Relaxed structures: Rb2ReCl6

One point defect at a time was put into Rb2ReCl6: Cl vacancy; Re vacancy; He interstitial. The perfect cell has 36 atoms. Its lattice was held, and the atoms relaxed.

Rb2ReCl6 (Fm-3m), spin-polarized, not the ground state, relaxed in r2SCAN:
{"group": "Fm-3m", "cell": {"a": 10.045}, "sites": [["Cl", "24e", 0, 0, 0.2357], ["Rb", "8c", 0.25, 0.25, 0.25], ["Re", "4a", 0, 0, 0]]}

Rb2ReCl6 (Fm-3m), spin-polarized, not the ground state, relaxed in PBEsol:
{"group": "Fm-3m", "cell": {"a": 9.945}, "sites": [["Cl", "24e", 0, 0, 0.2362], ["Rb", "8c", 0.25, 0.25, 0.25], ["Re", "4a", 0, 0, 0]]}

A neutral Cl vacancy in Rb2ReCl6 (Fm-3m), 36-atom cell, spin-polarized, not the ground state, relaxed in r2SCAN:
{"group": "P4mm", "cell": {"a": 10.045, "c": 10.045}, "sites": [["Cl", "1a", 0, 0, 0.2316], ["Cl", "1a", 0, 0, 0.7602], ["Cl", "1b", 0.5, 0.5, 0.7528], ["Cl", "2c", 0, 0.5, 0.2613], ["Cl", "2c", 0, 0.5, 0.7324], ["Cl", "4e", 0, 0.2356, 0.9959], ["Cl", "4e", 0, 0.2644, 0.4981], ["Cl", "4f", 0.2359, 0.5, 0.4941], ["Cl", "4f", 0.2655, 0.5, 0.0204], ["Rb", "4d", 0.2431, 0.2431, 0.2497], ["Rb", "4d", 0.2561, 0.2561, 0.7515], ["Re", "1a", 0, 0, 0.9945], ["Re", "1b", 0.5, 0.5, 0.0062], ["Re", "2c", 0, 0.5, 0.4962]]}

A neutral Cl vacancy in Rb2ReCl6 (Fm-3m), 36-atom cell, spin-polarized, not the ground state, relaxed in PBEsol:
{"group": "P4mm", "cell": {"a": 9.945, "c": 9.945}, "sites": [["Cl", "1a", 0, 0, 0.2324], ["Cl", "1a", 0, 0, 0.7597], ["Cl", "1b", 0.5, 0.5, 0.7537], ["Cl", "2c", 0, 0.5, 0.2607], ["Cl", "2c", 0, 0.5, 0.7331], ["Cl", "4e", 0, 0.2363, 0.996], ["Cl", "4e", 0, 0.2637, 0.4982], ["Cl", "4f", 0.2366, 0.5, 0.4947], ["Cl", "4f", 0.2656, 0.5, 0.0204], ["Rb", "4d", 0.2429, 0.2429, 0.2503], ["Rb", "4d", 0.2542, 0.2542, 0.7505], ["Re", "1a", 0, 0, 0.9949], ["Re", "1b", 0.5, 0.5, 0.0023], ["Re", "2c", 0, 0.5, 0.4964]]}

A neutral Re vacancy in Rb2ReCl6 (Fm-3m), 36-atom cell, spin-polarized, not the ground state, relaxed in r2SCAN:
{"group": "Pm-3m", "cell": {"a": 10.045}, "sites": [["Cl", "6e", 0, 0, 0.2724], ["Cl", "6f", 0.2334, 0.5, 0.5], ["Cl", "12h", 0, 0.2684, 0.5], ["Rb", "8g", 0.2295, 0.2295, 0.2295], ["Re", "3c", 0, 0.5, 0.5]]}

A neutral Re vacancy in Rb2ReCl6 (Fm-3m), 36-atom cell, spin-polarized, not the ground state, relaxed in PBEsol:
{"group": "Pm-3m", "cell": {"a": 9.945}, "sites": [["Cl", "6e", 0, 0, 0.2873], ["Cl", "6f", 0.2333, 0.5, 0.5], ["Cl", "12h", 0, 0.2681, 0.5], ["Rb", "8g", 0.2228, 0.2228, 0.2228], ["Re", "3c", 0, 0.5, 0.5]]}

A neutral He interstitial in Rb2ReCl6 (Fm-3m), 36-atom cell, spin-polarized, not the ground state, relaxed in r2SCAN:
{"group": "Pm-3m", "cell": {"a": 10.045}, "sites": [["Cl", "6e", 0, 0, 0.2357], ["Cl", "6f", 0.2344, 0.5, 0.5], ["Cl", "12h", 0, 0.2642, 0.5], ["He", "1b", 0.5, 0.5, 0.5], ["Rb", "8g", 0.2497, 0.2497, 0.2497], ["Re", "1a", 0, 0, 0], ["Re", "3c", 0, 0.5, 0.5]]}

A neutral He interstitial in Rb2ReCl6 (Fm-3m), 36-atom cell, spin-polarized, not the ground state, relaxed in PBEsol:
{"group": "Pm-3m", "cell": {"a": 9.945}, "sites": [["Cl", "6e", 0, 0, 0.2362], ["Cl", "6f", 0.235, 0.5, 0.5], ["Cl", "12h", 0, 0.2636, 0.5], ["He", "1b", 0.5, 0.5, 0.5], ["Rb", "8g", 0.2497, 0.2497, 0.2497], ["Re", "1a", 0, 0, 0], ["Re", "3c", 0, 0.5, 0.5]]}
